Relaxed structures from a DFT study of an adlayer of MoCp on Si-terminated Mo3Si(110)

They can include metastable forms and reference structures, such as a clean host or a free molecule. Learned potentials proposed many of the starting structures, and made any amorphous part.

A slab (C20H20Mo76Si36), relaxed in rev-vdW-DF2 with the first 48 atoms held:
152
Lattice="14.6733 0 0 -4.8911 13.8341 0 0 0 27.5" pbc="T T F"
Si 7.337 0 6
Si 3.261 1.153 6
Si -0.815 2.306 6
Si 9.782 3.459 6
Si 5.706 4.611 6
Si 1.63 5.764 6
Si -2.446 6.917 6
Si 8.152 8.07 6
Si 4.076 9.223 6
Si 0 10.376 6
Si -4.076 11.528 6
Si 6.522 12.681 6
Mo 0.815 0.288 6.865
Mo 9.782 0.865 6.865
Mo 7.337 2.594 6.865
Mo 1.63 3.17 6.865
Mo -0.815 4.9 6.865
Mo 8.152 5.476 6.865
Mo 5.706 7.205 6.865
Mo 0 7.782 6.865
Mo -2.446 9.511 6.865
Mo 6.521 10.087 6.865
Mo 4.076 11.817 6.865
Mo -1.63 12.393 6.865
Mo 5.299 0.576 7.729
Mo 12.635 0.576 7.729
Mo 4.484 2.882 7.729
Mo 11.82 2.882 7.729
Mo 3.668 5.188 7.729
Mo 11.005 5.188 7.729
Mo 2.853 7.493 7.729
Mo 10.19 7.493 7.729
Mo 2.038 9.799 7.729
Mo 9.375 9.799 7.729
Mo 1.223 12.105 7.729
Mo 8.559 12.105 7.729
Mo 8.152 0.288 8.594
Mo 2.446 0.865 8.594
Mo 0 2.594 8.594
Mo 8.967 3.17 8.594
Mo 6.522 4.9 8.594
Mo 0.815 5.476 8.594
Mo -1.63 7.205 8.594
Mo 7.337 7.782 8.594
Mo 4.891 9.511 8.594
Mo -0.815 10.087 8.594
Mo -3.261 11.817 8.594
Mo 5.706 12.393 8.594
Si 10.59 1.149 9.449
Si 6.525 2.301 9.427
Si 2.433 3.443 9.443
Si 13.035 4.627 9.428
Si 8.975 5.748 9.428
Si 4.903 6.933 9.443
Si 0.812 8.075 9.427
Si -3.253 9.226 9.449
Si 7.326 10.392 9.433
Si 3.259 11.518 9.439
Si -0.813 12.691 9.439
Si -4.88 13.818 9.433
Mo 13.017 2.006 10.294
Mo 4.856 4.341 10.296
Mo 2.481 6.035 10.297
Mo 8.993 8.37 10.294
Mo 4.148 1.506 10.36
Mo 10.688 3.761 10.365
Mo 11.322 6.614 10.365
Mo 3.188 8.87 10.36
Mo 0.901 10.688 10.361
Mo 9.707 11.198 10.364
Mo 7.412 13.012 10.364
Mo 1.545 13.522 10.361
Mo 1.202 1.706 11.125
Mo 8.528 1.726 11.118
Mo 0.365 4.035 11.114
Mo 7.758 4.033 11.135
Mo -0.421 6.342 11.135
Mo 6.972 6.34 11.114
Mo -1.192 8.649 11.118
Mo 6.135 8.67 11.126
Mo 5.285 10.947 11.15
Mo -2.005 10.978 11.12
Mo 4.451 13.232 11.12
Mo -2.839 13.263 11.15
Mo 11.412 1.437 12.066
Mo 5.781 2.114 12.081
Mo 3.231 3.755 12.056
Mo 12.302 4.391 12.096
Mo 9.708 5.985 12.097
Mo 4.105 6.62 12.056
Mo 1.555 8.262 12.082
Mo 10.598 8.938 12.066
Mo 8.052 10.666 12.089
Mo 2.514 11.212 12.12
Mo -0.068 12.998 12.119
Mo 9.068 13.544 12.089
Si 3.237 1.246 12.772
Si 13.838 2.301 12.75
Si 9.808 3.367 12.771
Si 5.706 4.693 12.756
Si 1.63 5.682 12.756
Si -2.471 7.009 12.772
Si 8.172 8.075 12.75
Si 4.1 9.13 12.772
Si 0.038 10.383 12.766
Si -4.038 11.449 12.772
Si 6.484 12.76 12.773
Si 2.407 13.828 12.766
Mo 9.531 0.749 13.705
Mo 1.4 3.089 13.702
Mo 5.937 7.286 13.702
Mo -2.192 9.618 13.705
C 8.306 0.953 15.717
H 0.106 1.139 15.715
H 7.236 1.138 15.732
H 2.803 1.265 15.73
C 10.597 1.276 15.703
H 11.572 1.756 15.703
C 9.328 1.944 15.708
C 0.703 2.047 15.713
C 2.125 2.114 15.705
H 9.173 3.019 15.733
C 0.197 3.386 15.724
C 2.508 3.493 15.701
H -0.851 3.677 15.739
H 3.525 3.873 15.706
C 1.309 4.275 15.72
C 6.023 6.099 15.72
H 3.808 6.512 15.706
H 8.185 6.688 15.739
C 4.828 6.887 15.701
C 7.139 6.983 15.724
H -1.945 7.335 15.736
C 5.217 8.264 15.705
C 6.639 8.324 15.713
C -2.048 8.416 15.71
H 10.393 8.712 15.702
H 0.081 9.12 15.731
H 4.543 9.117 15.731
C 11.391 9.143 15.702
H 7.24 9.23 15.715
C -0.979 9.357 15.717
C -2.966 10.537 15.717
C -1.547 10.672 15.717
H -3.684 11.353 15.748
H -0.992 11.607 15.725
H 3.537 12.54 15.722
C 4.046 13.501 15.716
C 5.457 13.705 15.719
H 6.076 5.013 15.754
H 1.251 5.361 15.754
H 6.213 12.924 15.75

A slab (C20H20Mo76Si36), relaxed in rev-vdW-DF2 with the first 48 atoms held:
152
Lattice="14.6733 0 0 -4.8911 13.8341 0 0 0 27.5" pbc="T T F"
Si 7.337 0 6
Si 3.261 1.153 6
Si -0.815 2.306 6
Si 9.782 3.459 6
Si 5.706 4.611 6
Si 1.63 5.764 6
Si -2.446 6.917 6
Si 8.152 8.07 6
Si 4.076 9.223 6
Si 0 10.376 6
Si -4.076 11.528 6
Si 6.522 12.681 6
Mo 0.815 0.288 6.865
Mo 9.782 0.865 6.865
Mo 7.337 2.594 6.865
Mo 1.63 3.17 6.865
Mo -0.815 4.9 6.865
Mo 8.152 5.476 6.865
Mo 5.706 7.205 6.865
Mo 0 7.782 6.865
Mo -2.446 9.511 6.865
Mo 6.521 10.087 6.865
Mo 4.076 11.817 6.865
Mo -1.63 12.393 6.865
Mo 5.299 0.576 7.729
Mo 12.635 0.576 7.729
Mo 4.484 2.882 7.729
Mo 11.82 2.882 7.729
Mo 3.668 5.188 7.729
Mo 11.005 5.188 7.729
Mo 2.853 7.493 7.729
Mo 10.19 7.493 7.729
Mo 2.038 9.799 7.729
Mo 9.375 9.799 7.729
Mo 1.223 12.105 7.729
Mo 8.559 12.105 7.729
Mo 8.152 0.288 8.594
Mo 2.446 0.865 8.594
Mo 0 2.594 8.594
Mo 8.967 3.17 8.594
Mo 6.522 4.9 8.594
Mo 0.815 5.476 8.594
Mo -1.63 7.205 8.594
Mo 7.337 7.782 8.594
Mo 4.891 9.511 8.594
Mo -0.815 10.087 8.594
Mo -3.261 11.817 8.594
Mo 5.706 12.393 8.594
Si 14.669 0.009 9.438
Si 10.605 1.152 9.426
Si 6.514 2.307 9.427
Si 2.45 3.45 9.438
Si -1.605 4.606 9.443
Si 8.942 5.77 9.443
Si 4.886 6.926 9.438
Si 0.823 8.069 9.427
Si 11.405 9.224 9.426
Si 7.341 10.367 9.438
Si 3.286 11.523 9.443
Si -0.841 12.687 9.443
Mo 10.616 3.784 10.296
Mo 11.394 6.591 10.296
Mo 0.834 10.701 10.296
Mo 1.612 13.508 10.296
Mo 4.168 1.432 10.364
Mo 12.95 2.026 10.364
Mo 4.806 4.285 10.357
Mo 2.531 6.091 10.357
Mo 9.059 8.35 10.364
Mo 3.168 8.943 10.365
Mo 9.697 11.201 10.357
Mo 7.422 13.009 10.357
Mo 1.223 1.729 11.147
Mo 8.559 1.73 11.124
Mo 0.461 4.037 11.131
Mo 7.702 4.009 11.115
Mo 6.875 6.34 11.131
Mo -0.366 6.367 11.114
Mo -1.223 8.646 11.124
Mo 6.113 8.647 11.146
Mo -2.079 10.925 11.113
Mo 5.352 10.954 11.132
Mo -2.907 13.256 11.132
Mo 4.525 13.285 11.113
Mo 12.254 4.351 12.05
Mo 9.757 6.024 12.05
Mo 2.471 11.269 12.05
Mo -0.025 12.94 12.05
Mo 11.296 1.475 12.088
Mo 5.822 1.982 12.086
Mo 3.228 3.677 12.117
Mo 4.11 6.698 12.118
Mo 1.514 8.392 12.088
Mo 10.715 8.9 12.086
Mo 8.119 10.594 12.117
Mo 9 13.616 12.117
Si 3.292 1.06 12.773
Si -0.846 2.398 12.772
Si 9.733 3.527 12.754
Si 5.673 4.586 12.762
Si 1.665 5.788 12.762
Si -2.398 6.849 12.755
Si 8.184 7.979 12.773
Si 4.044 9.316 12.773
Si -0.048 10.443 12.754
Si 10.563 11.504 12.762
Si 6.556 12.705 12.762
Si 2.494 13.767 12.754
Mo -0.565 4.972 13.699
Mo 7.895 5.423 13.699
Mo 4.326 11.891 13.698
Mo -1.881 12.321 13.698
H 2.926 0.785 15.728
H -0.351 2.668 15.712
H 6.301 3.715 15.732
C -0.425 3.753 15.692
H 12.027 4.103 15.715
H 1.723 4.399 15.691
C 8.444 4.372 15.718
C 7.029 4.521 15.715
C 13.034 4.512 15.706
C 0.669 4.664 15.696
C 9.032 5.679 15.708
C -1.283 5.897 15.732
C 6.733 5.922 15.698
H 10.095 5.907 15.72
C 0.137 5.994 15.72
H 5.74 6.364 15.688
C 7.97 6.633 15.706
H 0.717 6.913 15.735
H 8.083 7.713 15.732
H 4.457 9.595 15.726
H -3.264 10.438 15.727
C 4.419 10.681 15.701
H 2.212 11.107 15.715
C -2.635 11.325 15.715
C -1.211 11.344 15.722
H 6.588 11.254 15.697
C 3.232 11.48 15.706
C 5.544 11.555 15.7
C -3.093 12.681 15.7
C -0.78 12.709 15.706
C 3.635 12.853 15.723
C 5.057 12.902 15.715
H -4.131 13.004 15.696
H 0.248 13.06 15.717
C -1.95 13.532 15.702
H 5.668 13.801 15.728
H 8.982 3.427 15.75
H -1.974 6.736 15.773
H -0.567 10.468 15.757
H 2.972 13.714 15.759

A slab (C25H25Mo77Si36), relaxed in rev-vdW-DF2 with the first 48 atoms held:
163
Lattice="14.6733 0 0 -4.8911 13.8341 0 0 0 27.5" pbc="T T F"
Si 7.337 0 6
Si 3.261 1.153 6
Si -0.815 2.306 6
Si 9.782 3.459 6
Si 5.706 4.611 6
Si 1.63 5.764 6
Si -2.446 6.917 6
Si 8.152 8.07 6
Si 4.076 9.223 6
Si 0 10.376 6
Si -4.076 11.528 6
Si 6.522 12.681 6
Mo 0.815 0.288 6.865
Mo 9.782 0.865 6.865
Mo 7.337 2.594 6.865
Mo 1.63 3.17 6.865
Mo -0.815 4.9 6.865
Mo 8.152 5.476 6.865
Mo 5.706 7.205 6.865
Mo 0 7.782 6.865
Mo -2.446 9.511 6.865
Mo 6.521 10.087 6.865
Mo 4.076 11.817 6.865
Mo -1.63 12.393 6.865
Mo 5.299 0.576 7.729
Mo 12.635 0.576 7.729
Mo 4.484 2.882 7.729
Mo 11.82 2.882 7.729
Mo 3.668 5.188 7.729
Mo 11.005 5.188 7.729
Mo 2.853 7.493 7.729
Mo 10.19 7.493 7.729
Mo 2.038 9.799 7.729
Mo 9.375 9.799 7.729
Mo 1.223 12.105 7.729
Mo 8.559 12.105 7.729
Mo 8.152 0.288 8.594
Mo 2.446 0.865 8.594
Mo 0 2.594 8.594
Mo 8.967 3.17 8.594
Mo 6.522 4.9 8.594
Mo 0.815 5.476 8.594
Mo -1.63 7.205 8.594
Mo 7.337 7.782 8.594
Mo 4.891 9.511 8.594
Mo -0.815 10.087 8.594
Mo -3.261 11.817 8.594
Mo 5.706 12.393 8.594
Si 14.667 0 9.424
Si 10.601 1.147 9.438
Si 6.532 2.311 9.445
Si 2.424 3.457 9.445
Si 13.03 4.625 9.43
Si 8.955 5.763 9.436
Si 4.893 6.926 9.441
Si 0.818 8.065 9.444
Si -3.254 9.221 9.427
Si 7.337 10.354 9.443
Si 3.259 11.53 9.424
Si -0.832 12.669 9.445
Mo 4.072 1.435 10.33
Mo 12.961 1.986 10.346
Mo 4.853 4.277 10.301
Mo 11.313 6.619 10.325
Mo 9.028 8.38 10.339
Mo 9.715 11.214 10.321
Mo 7.419 12.975 10.344
Mo 1.579 13.566 10.29
Mo 10.661 3.787 10.352
Mo 2.526 6.045 10.359
Mo 3.171 8.905 10.352
Mo 0.896 10.726 10.355
Mo 1.169 1.72 11.117
Mo 8.612 1.721 11.122
Mo 7.763 4.047 11.149
Mo 0.349 4.054 11.12
Mo 6.925 6.333 11.143
Mo -1.216 8.66 11.128
Mo -2.047 10.937 11.128
Mo 5.301 10.938 11.069
Mo 4.498 13.247 11.143
Mo -2.911 13.26 11.121
Mo -0.432 6.348 11.16
Mo 6.098 8.63 11.187
Mo 5.72 2.016 12.042
Mo 11.372 1.422 12.104
Mo 3.218 3.667 12.073
Mo 12.276 4.338 12.075
Mo 4.173 6.591 12.089
Mo 1.532 8.318 12.115
Mo 10.7 8.98 12.125
Mo 8.075 10.669 12.111
Mo 2.541 11.334 12.099
Mo -0.058 13.004 12.059
Mo 9.019 13.555 12.079
Mo 9.675 6.02 12.176
Si 7.322 0.054 12.736
Si 12.177 6.911 12.729
Si -0.001 10.459 12.743
Si 3.133 1.103 12.838
Si 13.837 2.28 12.768
Si 9.782 3.449 12.797
Si 5.721 4.529 12.763
Si 1.667 5.688 12.753
Si 8.167 8.088 12.77
Si 3.965 9.168 12.763
Si 10.576 11.537 12.765
Si 6.561 12.735 12.782
Mo 7.528 2.516 13.711
Mo 1.304 3.256 13.728
Mo 5.822 10.528 13.709
Mo -1.842 12.293 13.709
Mo 10.213 7.543 14.201
H -1.482 9.773 15.384
H 6.703 0.135 15.484
H 5.108 2.323 15.508
H -1.096 4.034 15.502
H 10.868 4.815 15.467
H 0.975 5.768 15.488
H 6.662 8.226 15.473
H 8.278 10.406 15.466
C -1.652 10.837 15.535
C 7.033 1.167 15.58
C 6.19 2.312 15.61
C -0.045 3.774 15.597
C 1.05 4.686 15.565
C 6.343 9.261 15.581
C 7.196 10.413 15.562
H 10.786 10.978 15.604
C -2.922 11.475 15.646
H 0.431 11.679 15.65
H 9.268 0.964 15.724
C 8.386 1.602 15.725
C 2.258 3.936 15.74
C 4.998 9.702 15.748
C 6.367 11.569 15.713
C -0.642 11.847 15.678
C 0.479 2.458 15.807
C 7.024 3.464 15.793
H 3.264 4.346 15.769
C 10.628 5.816 15.814
H 4.121 9.065 15.821
C 5.01 11.129 15.807
H 6.711 12.598 15.777
C -2.706 12.873 15.828
H -0.112 1.55 15.894
C 1.895 2.564 15.896
C 8.375 3.018 15.875
H 6.671 4.488 15.889
H -2.018 6.778 15.918
H 4.136 11.769 15.91
C -1.292 13.094 15.856
H -3.484 13.62 15.942
H 4.101 0.214 15.993
H 9.247 3.639 16.044
H 8.395 5.795 16.005
C 11.575 6.866 16.018
H 2.585 1.746 16.067
C 9.333 6.333 16.087
C 10.862 8.03 16.427
C 9.474 7.702 16.461
H 11.302 8.983 16.701
H 8.67 8.365 16.768

A slab (C25H25Mo77Si36), relaxed in rev-vdW-DF2 with the first 48 atoms held:
163
Lattice="14.6733 0 0 -4.8911 13.8341 0 0 0 27.5" pbc="T T F"
Si 7.337 0 6
Si 3.261 1.153 6
Si -0.815 2.306 6
Si 9.782 3.459 6
Si 5.706 4.611 6
Si 1.63 5.764 6
Si -2.446 6.917 6
Si 8.152 8.07 6
Si 4.076 9.223 6
Si 0 10.376 6
Si -4.076 11.528 6
Si 6.522 12.681 6
Mo 0.815 0.288 6.865
Mo 9.782 0.865 6.865
Mo 7.337 2.594 6.865
Mo 1.63 3.17 6.865
Mo -0.815 4.9 6.865
Mo 8.152 5.476 6.865
Mo 5.706 7.205 6.865
Mo 0 7.782 6.865
Mo -2.446 9.511 6.865
Mo 6.521 10.087 6.865
Mo 4.076 11.817 6.865
Mo -1.63 12.393 6.865
Mo 5.299 0.576 7.729
Mo 12.635 0.576 7.729
Mo 4.484 2.882 7.729
Mo 11.82 2.882 7.729
Mo 3.668 5.188 7.729
Mo 11.005 5.188 7.729
Mo 2.853 7.493 7.729
Mo 10.19 7.493 7.729
Mo 2.038 9.799 7.729
Mo 9.375 9.799 7.729
Mo 1.223 12.105 7.729
Mo 8.559 12.105 7.729
Mo 8.152 0.288 8.594
Mo 2.446 0.865 8.594
Mo 0 2.594 8.594
Mo 8.967 3.17 8.594
Mo 6.522 4.9 8.594
Mo 0.815 5.476 8.594
Mo -1.63 7.205 8.594
Mo 7.337 7.782 8.594
Mo 4.891 9.511 8.594
Mo -0.815 10.087 8.594
Mo -3.261 11.817 8.594
Mo 5.706 12.393 8.594
Si 14.665 0.001 9.424
Si 10.602 1.148 9.437
Si 6.531 2.312 9.445
Si 2.424 3.458 9.445
Si 13.031 4.624 9.429
Si 8.956 5.764 9.435
Si 4.891 6.925 9.438
Si 0.819 8.066 9.445
Si -3.255 9.22 9.429
Si 7.333 10.355 9.444
Si 3.261 11.529 9.425
Si -0.832 12.668 9.445
Mo 4.073 1.436 10.329
Mo 12.959 1.984 10.347
Mo 4.851 4.277 10.302
Mo 11.313 6.619 10.324
Mo 9.026 8.381 10.346
Mo 9.722 11.214 10.315
Mo 7.417 12.972 10.348
Mo 1.581 13.567 10.29
Mo 10.662 3.786 10.351
Mo 2.526 6.046 10.358
Mo 3.172 8.904 10.355
Mo 0.898 10.728 10.356
Mo 1.168 1.722 11.116
Mo 8.61 1.725 11.122
Mo 7.763 4.049 11.147
Mo 0.349 4.055 11.118
Mo 6.923 6.336 11.14
Mo -1.215 8.662 11.129
Mo -2.045 10.939 11.13
Mo 5.297 10.94 11.077
Mo -2.912 13.263 11.12
Mo 4.495 13.252 11.135
Mo -0.431 6.349 11.159
Mo 6.096 8.627 11.176
Mo 5.718 2.017 12.043
Mo 11.368 1.407 12.106
Mo 3.213 3.667 12.076
Mo 12.277 4.333 12.074
Mo 4.173 6.591 12.088
Mo 1.539 8.321 12.117
Mo 10.7 8.981 12.132
Mo 8.09 10.674 12.101
Mo 2.541 11.331 12.1
Mo -0.053 13.005 12.056
Mo 9.017 13.551 12.079
Mo 9.669 6.024 12.176
Si 7.323 0.059 12.739
Si 12.178 6.907 12.721
Si 0.001 10.46 12.742
Si 3.134 1.105 12.836
Si 13.835 2.276 12.767
Si 9.787 3.451 12.792
Si 5.72 4.531 12.76
Si 1.667 5.694 12.752
Si 8.16 8.101 12.786
Si 3.982 9.172 12.766
Si 10.581 11.538 12.768
Si 6.545 12.705 12.788
Mo 7.528 2.542 13.704
Mo 1.289 3.277 13.73
Mo 5.909 10.439 13.714
Mo -1.841 12.327 13.706
Mo 10.233 7.533 14.2
H -1.428 9.846 15.422
H 6.649 0.226 15.53
H 5.124 2.463 15.537
H -1.147 4.011 15.476
C 0.981 4.721 15.548
H 10.955 4.835 15.51
H 0.878 5.8 15.457
H 6.808 8.177 15.511
H 8.336 10.419 15.51
C 7.011 1.248 15.607
C 6.206 2.42 15.625
C -0.089 3.781 15.582
C 6.445 9.198 15.603
C 7.253 10.385 15.593
C -1.613 10.909 15.555
H -3.85 11.027 15.643
H 0.461 11.774 15.629
H 9.24 0.977 15.728
C 8.38 1.642 15.725
C 2.206 4.005 15.744
C 5.082 9.587 15.744
C -2.889 11.534 15.668
C 6.378 11.507 15.725
C -0.614 11.933 15.667
C 0.467 2.482 15.811
C 8.416 3.062 15.842
C 7.079 3.549 15.768
H 3.201 4.442 15.777
H 6.759 4.586 15.839
C 10.725 5.844 15.842
H -1.922 6.815 15.829
H 4.229 8.917 15.807
C 5.038 11.014 15.798
H 6.681 12.549 15.79
C -2.688 12.937 15.823
C -1.276 13.176 15.83
H 4.106 0.304 15.944
H -0.103 1.56 15.905
C 1.878 2.627 15.913
H 4.139 11.621 15.882
H -3.473 13.679 15.928
H 9.31 3.657 15.981
C 11.677 6.902 15.974
H 2.588 1.829 16.101
H 8.506 5.817 16.148
C 9.444 6.362 16.164
C 10.978 8.072 16.389
C 9.594 7.741 16.496
H 11.425 9.032 16.625
H 8.803 8.407 16.827

A slab (C25H25Mo77Si36), relaxed in rev-vdW-DF2 with the first 48 atoms held:
163
Lattice="14.6733 0 0 -4.8911 13.8341 0 0 0 27.5" pbc="T T F"
Si 7.337 0 6
Si 3.261 1.153 6
Si -0.815 2.306 6
Si 9.782 3.459 6
Si 5.706 4.611 6
Si 1.63 5.764 6
Si -2.446 6.917 6
Si 8.152 8.07 6
Si 4.076 9.223 6
Si 0 10.376 6
Si -4.076 11.528 6
Si 6.522 12.681 6
Mo 0.815 0.288 6.865
Mo 9.782 0.865 6.865
Mo 7.337 2.594 6.865
Mo 1.63 3.17 6.865
Mo -0.815 4.9 6.865
Mo 8.152 5.476 6.865
Mo 5.706 7.205 6.865
Mo 0 7.782 6.865
Mo -2.446 9.511 6.865
Mo 6.521 10.087 6.865
Mo 4.076 11.817 6.865
Mo -1.63 12.393 6.865
Mo 5.299 0.576 7.729
Mo 12.635 0.576 7.729
Mo 4.484 2.882 7.729
Mo 11.82 2.882 7.729
Mo 3.668 5.188 7.729
Mo 11.005 5.188 7.729
Mo 2.853 7.493 7.729
Mo 10.19 7.493 7.729
Mo 2.038 9.799 7.729
Mo 9.375 9.799 7.729
Mo 1.223 12.105 7.729
Mo 8.559 12.105 7.729
Mo 8.152 0.288 8.594
Mo 2.446 0.865 8.594
Mo 0 2.594 8.594
Mo 8.967 3.17 8.594
Mo 6.522 4.9 8.594
Mo 0.815 5.476 8.594
Mo -1.63 7.205 8.594
Mo 7.337 7.782 8.594
Mo 4.891 9.511 8.594
Mo -0.815 10.087 8.594
Mo -3.261 11.817 8.594
Mo 5.706 12.393 8.594
Si 0.002 0.001 9.425
Si 10.584 1.152 9.432
Si 6.536 2.321 9.439
Si 2.43 3.471 9.434
Si 13.04 4.593 9.428
Si 8.965 5.773 9.439
Si 4.894 6.891 9.429
Si 11.413 9.215 9.424
Si 7.327 10.392 9.443
Si 3.26 11.529 9.447
Si -0.829 12.655 9.444
Si 0.806 8.076 9.455
Mo 4.115 1.419 10.296
Mo 12.957 1.963 10.325
Mo 11.333 6.599 10.346
Mo 9.036 8.404 10.342
Mo 3.226 8.917 10.298
Mo 9.711 11.213 10.323
Mo 7.4 12.994 10.333
Mo 1.58 13.557 10.3
Mo 10.672 3.756 10.351
Mo 4.802 4.258 10.353
Mo 2.511 6.101 10.358
Mo 0.87 10.693 10.409
Mo 1.219 1.715 11.123
Mo 7.763 4.078 11.112
Mo -0.434 6.29 11.107
Mo -1.258 8.618 11.122
Mo 6.114 8.66 11.069
Mo -2.073 10.904 11.122
Mo -2.874 13.25 11.121
Mo 4.487 13.271 11.14
Mo 8.574 1.74 11.151
Mo 0.385 4.008 11.157
Mo 6.925 6.356 11.152
Mo 5.292 10.958 11.19
Mo 5.729 2.013 12.059
Mo 3.142 3.688 12.087
Mo 12.275 4.344 12.074
Mo 9.744 6.034 12.097
Mo 4.194 6.635 12.104
Mo 1.553 8.381 12.086
Mo 10.652 8.959 12.076
Mo 8.093 10.611 12.119
Mo 2.544 11.331 12.062
Mo -0.03 12.932 12.074
Mo 9.075 13.58 12.12
Mo 11.308 1.403 12.174
Si 3.278 1.079 12.74
Si 13.811 2.278 12.735
Si 5.705 4.557 12.74
Si 1.626 5.825 12.743
Si 7.311 0.067 12.768
Si 9.775 3.467 12.789
Si 12.201 6.92 12.773
Si 8.237 8.043 12.779
Si 3.96 9.196 12.76
Si 10.576 11.513 12.758
Si 6.543 12.685 12.759
Si -0.123 10.333 12.852
Mo 7.447 2.88 13.728
Mo -0.187 7.448 13.739
Mo 6.255 9.23 13.713
Mo -1.852 12.248 13.708
Mo 12.681 0.538 14.199
H 0.256 4.885 15.366
H 8.221 10.758 15.43
H 5.659 11.634 15.445
H 10.701 2.455 15.514
H 5.064 3.615 15.507
H 7.126 5.383 15.462
C 0.07 5.944 15.533
C 7.334 10.14 15.543
H -4.252 12.828 15.527
H 2.637 0.804 15.584
C 6.119 3.372 15.61
C 7.207 4.306 15.587
H 2.15 6.802 15.601
C 5.98 10.603 15.569
C -3.193 12.604 15.625
C -2.136 13.558 15.631
H 13.298 3.121 15.736
H 12.51 6.064 15.671
C -1.199 6.565 15.69
C 1.076 6.959 15.663
C 7.31 8.718 15.712
C -2.615 11.301 15.738
C -0.898 12.845 15.741
H 6.093 1.152 15.844
C 11.495 1.792 15.829
C 6.66 2.075 15.792
C 8.412 3.576 15.776
H 9.403 4.016 15.842
H 8.178 8.069 15.788
C 5.943 8.311 15.822
H 4.041 9.509 15.834
C 5.124 9.48 15.753
H -3.171 10.367 15.751
C -1.201 11.455 15.816
H 0.098 13.274 15.78
C 12.875 2.137 15.922
C 8.082 2.19 15.885
C -0.989 7.964 15.89
C 0.424 8.197 15.882
H -0.474 10.661 15.934
H 8.774 1.37 16.048
H 5.585 7.293 15.954
H 0.929 9.151 16.014
H -1.768 8.699 16.059
C 11.36 0.422 16.196
H 5.542 13.692 16.24
C 13.595 0.981 16.355
H -0.011 0.932 16.547
C 7.766 13.758 16.518
H 7.993 12.743 16.836
